Relaxed surfaces of N3Ti4Cd2 (R-3m)

Miller indices refer to the conventional cell with roughly a = 3.0 Å, c = 43.3 Å. A slab's termination, or an adsorbate's site, needn't be the most stable one. Unless it was free, the lattice is the bulk crystal's, which may come from another functional.

A (0001) slab (2 Cd, 3 N and 4 Ti atoms), relaxed in r2SCAN:
9
Lattice="3.0246 0 0 -1.5123 2.6194 0 0 0 26.5997" pbc="T T F"
Cd 0 0 7.325
Ti 0 1.746 9.75
N 1.512 0.873 10.848
Ti 0 0 12.061
N 0 1.746 13.3
Ti 1.512 0.873 14.538
N 0 0 15.752
Ti 0 1.746 16.849
Cd 1.512 0.873 19.275

A (10-17) slab (10 Cd, 15 N and 20 Ti atoms), relaxed in r2SCAN:
45
Lattice="3.0246 0 0 -1.5123 15.6687 0 0 0 26.4101" pbc="T T F"
Cd 1.512 2.846 7.316
Ti 0 5.394 7.528
N 1.512 6.665 7.72
Ti 0 8.079 8.296
N 1.512 9.515 8.462
Cd 0 0.554 8.905
Ti 0 10.878 8.91
N 1.512 12.379 8.986
Ti 0 13.668 9.35
Ti 1.512 6.204 9.823
Cd 0 3.642 9.892
N 0 7.58 10.263
Ti 1.512 9.015 10.598
N 0 10.514 10.851
Ti 1.512 12.039 11.15
N 0 13.477 11.393
Cd 1.512 1.682 11.528
Ti 1.512 14.83 11.695
Ti 0 7.268 12.278
Cd 1.512 4.731 12.37
N 1.512 8.601 12.675
Ti 0 10.085 12.938
N 1.512 11.582 13.205
Ti 0 13.078 13.473
N 1.512 14.562 13.735
Cd 0 2.764 14.041
Ti 1.512 0.227 14.132
Ti 1.512 8.333 14.715
Cd 0 5.813 14.882
N 0 9.686 15.017
Ti 1.512 11.124 15.26
N 0 12.649 15.559
Ti 1.512 14.148 15.812
N 0 15.583 16.147
Cd 1.512 3.853 16.518
Ti 0 1.291 16.587
Ti 0 9.496 17.06
N 1.512 10.784 17.424
Cd 1.512 6.94 17.505
Ti 0 12.285 17.5
N 1.512 13.648 17.948
Ti 0 15.085 18.114
N 0 0.83 18.69
Ti 1.512 2.101 18.882
Cd 0 4.649 19.094

A (1 0 -1 10) slab (10 Cd, 15 N and 20 Ti atoms), relaxed in r2SCAN:
45
Lattice="3.0246 0 0 0 16.8638 0 0 0 24.4807" pbc="T T F"
Ti 0 0.415 7.533
Cd 1.512 11.369 7.482
Cd 1.512 14.693 7.5
N 1.512 1.704 7.551
N 1.512 4.637 7.849
Ti 0 3.189 7.901
N 1.512 7.553 7.949
Ti 0 6.054 8.09
Ti 0 8.877 8.123
Ti 1.512 1.565 9.697
Cd 0 12.876 9.687
N 0 2.989 9.915
Ti 1.512 4.458 10.032
N 0 5.974 10.062
Ti 1.512 7.524 10.142
Cd 0 15.91 10.081
N 0 8.983 10.181
Ti 1.512 10.367 10.297
Ti 0 2.968 11.953
Cd 1.512 14.259 12.044
N 1.512 4.347 12.141
Ti 0 5.853 12.186
N 1.512 7.37 12.24
Ti 0 8.887 12.295
N 1.512 10.393 12.34
Cd 1.512 0.482 12.437
Ti 0 11.773 12.528
Ti 1.512 4.374 14.184
N 0 5.758 14.299
Ti 1.512 7.217 14.339
N 0 8.766 14.418
Ti 1.512 10.283 14.449
Cd 0 15.694 14.399
N 0 11.752 14.565
Cd 0 1.865 14.793
Ti 1.512 13.176 14.784
Ti 0 5.863 16.358
Ti 0 8.686 16.391
N 1.512 7.188 16.531
N 1.512 10.103 16.632
Ti 0 11.552 16.58
N 1.512 13.037 16.93
Ti 0 14.326 16.948
Cd 1.512 0.048 16.981
Cd 1.512 3.372 16.999

A (10-14) slab (10 Cd, 15 N and 20 Ti atoms), relaxed in r2SCAN with the first 19 atoms held:
45
Lattice="3.0246 0 0 0 14.8442 0 0 0 28.5911" pbc="T T F"
N 0 13.612 11.609
Ti 1.512 0.177 12.166
Cd 1.512 7.623 12.16
Ti 0 10.172 12.442
N 0 1.561 12.729
N 1.512 11.434 13.034
Ti 1.512 2.824 13.322
Cd 0 5.372 13.604
Ti 0 12.818 13.598
N 1.512 14.228 14.155
Ti 0 0.793 14.712
Cd 0 8.24 14.706
Ti 1.512 10.788 14.988
N 1.512 2.177 15.275
N 0 12.051 15.58
Ti 0 3.44 15.868
Cd 1.512 5.988 16.149
Ti 1.512 13.435 16.143
N 0 0 16.701
Ti 0 9.177 7.544
N 1.512 10.401 7.862
Ti 0 11.679 8.673
N 1.512 13.071 9.084
Cd 0 6.955 9.532
Ti 1.512 9.536 9.842
Ti 0 14.333 9.764
N 1.512 0.948 10.129
N 0 10.839 10.512
Ti 0 2.127 10.762
Cd 1.512 4.682 10.854
Ti 1.512 12.199 11.096
Ti 1.512 1.423 17.223
Cd 1.512 8.923 17.362
Ti 0 11.489 17.606
N 0 2.778 17.796
N 1.512 12.709 18.173
Ti 1.512 4.068 18.439
Ti 0 14.143 18.554
Cd 0 6.602 18.692
N 1.512 0.574 19.237
Ti 0 1.968 19.648
Cd 0 9.365 20.072
N 1.512 3.274 20.433
Ti 0 4.514 20.807
Cd 1.512 6.975 21.453

A (01-15) slab (10 Cd, 15 N and 20 Ti atoms), relaxed in r2SCAN:
45
Lattice="3.0246 0 0 1.5123 15.0735 0 0 0 31.7929" pbc="T T F"
Ti 3.025 8.017 7.661
Cd 3.025 5.126 8.351
N 1.512 8.902 8.557
Ti 1.512 7.148 9.822
Ti 3.025 9.567 9.907
Cd 1.512 4.302 10.79
N 1.512 10.534 10.979
N 3.025 7.907 11.067
Ti 3.025 11.271 12.2
Ti 1.512 8.759 12.262
Ti 3.025 6.339 12.365
N 1.512 12.321 13.229
Cd 1.512 0.947 13.329
Cd 3.025 3.528 13.261
N 3.025 9.731 13.428
N 1.512 7.083 13.536
Ti 3.025 13.133 14.299
Ti 3.025 8.04 14.716
Ti 1.512 10.693 14.658
Ti 1.512 5.556 14.91
N 3.025 11.647 15.759
Cd 3.025 0.134 15.878
Cd 1.512 2.802 15.915
N 1.512 9.004 15.896
N 3.025 6.362 16.034
Ti 1.512 12.453 16.883
Ti 1.512 7.315 17.134
Ti 3.025 9.969 17.077
Ti 3.025 4.876 17.494
N 1.512 10.926 18.257
N 3.025 8.278 18.365
Cd 3.025 1.989 18.464
Cd 3.025 14.481 18.532
N 1.512 5.688 18.564
Ti 3.025 11.67 19.427
Ti 1.512 9.25 19.531
Ti 3.025 6.738 19.593
N 3.025 10.102 20.726
N 1.512 7.474 20.814
Cd 1.512 13.706 21.002
Ti 3.025 8.442 21.886
Ti 1.512 10.86 21.97
N 1.512 9.107 23.236
Cd 3.025 12.882 23.442
Ti 3.025 9.991 24.132

A (01-12) slab (8 Cd, 12 N and 16 Ti atoms), relaxed in r2SCAN:
36
Lattice="3.0246 0 0 0 14.5327 0 0 0 28.5526" pbc="T T F"
Ti 0 10.555 7.609
N 1.512 11.565 8.354
Cd 0 7.855 8.702
Ti 0 12.456 9.576
Ti 1.512 10.06 9.918
N 1.512 13.602 10.449
N 0 11.014 11.011
Cd 1.512 7.436 11.31
Ti 0 0.016 11.521
Cd 0 4.911 11.833
Ti 1.512 12.073 12.026
N 1.512 1.236 12.357
Ti 0 9.708 12.594
N 0 13.264 12.983
Ti 0 2.225 13.267
N 1.512 10.657 13.601
Cd 0 7.169 14.07
Ti 1.512 14.407 14.05
Cd 1.512 4.531 14.482
Ti 0 11.825 14.502
N 0 1.043 14.951
Ti 1.512 9.475 15.285
N 1.512 12.969 15.569
Ti 1.512 1.992 15.959
N 0 10.464 16.195
Ti 0 14.16 16.527
Cd 1.512 6.789 16.719
Ti 1.512 11.684 17.032
Cd 0 4.264 17.243
N 1.512 0.686 17.541
N 0 12.631 18.103
Ti 0 1.64 18.635
Ti 1.512 13.777 18.977
Cd 1.512 3.845 19.851
N 0 0.135 20.199
Ti 1.512 1.145 20.943

A (10-11) slab (8 Cd, 12 N and 16 Ti atoms), relaxed in r2SCAN with the first 18 atoms held:
36
Lattice="3.0246 0 0 -1.5123 14.4538 0 0 0 27.3454" pbc="T T F"
N 0 2.552 11.346
Ti 1.512 13.323 11.569
Cd 1.512 8.62 11.853
Ti 1.512 3.691 12.152
N 1.512 0.158 12.365
Ti 0 11.079 12.579
Cd 0 6.15 12.878
Ti 0 1.447 13.162
N 1.512 12.218 13.385
N 1.512 2.711 13.96
Ti 0 13.481 14.183
Cd 0 8.779 14.468
Ti 0 3.849 14.766
N 0 0.316 14.98
Ti 1.512 11.237 15.194
Cd 1.512 6.308 15.492
Ti 1.512 1.606 15.777
N 0 12.376 16
Ti 0 10.997 7.563
N 1.512 12.136 8.104
Cd 0 8.459 9.086
Ti 0 13.249 9.123
N 0 0.096 9.791
Ti 1.512 10.928 9.897
Cd 1.512 6.044 10.137
Ti 1.512 1.226 10.693
N 0 12.08 10.787
N 0 2.849 16.559
Ti 1.512 13.702 16.653
Cd 1.512 8.885 17.208
Ti 1.512 4 17.448
N 1.512 0.379 17.554
Ti 0 1.68 18.222
Cd 0 6.47 18.259
N 1.512 2.792 19.242
Ti 0 3.932 19.783
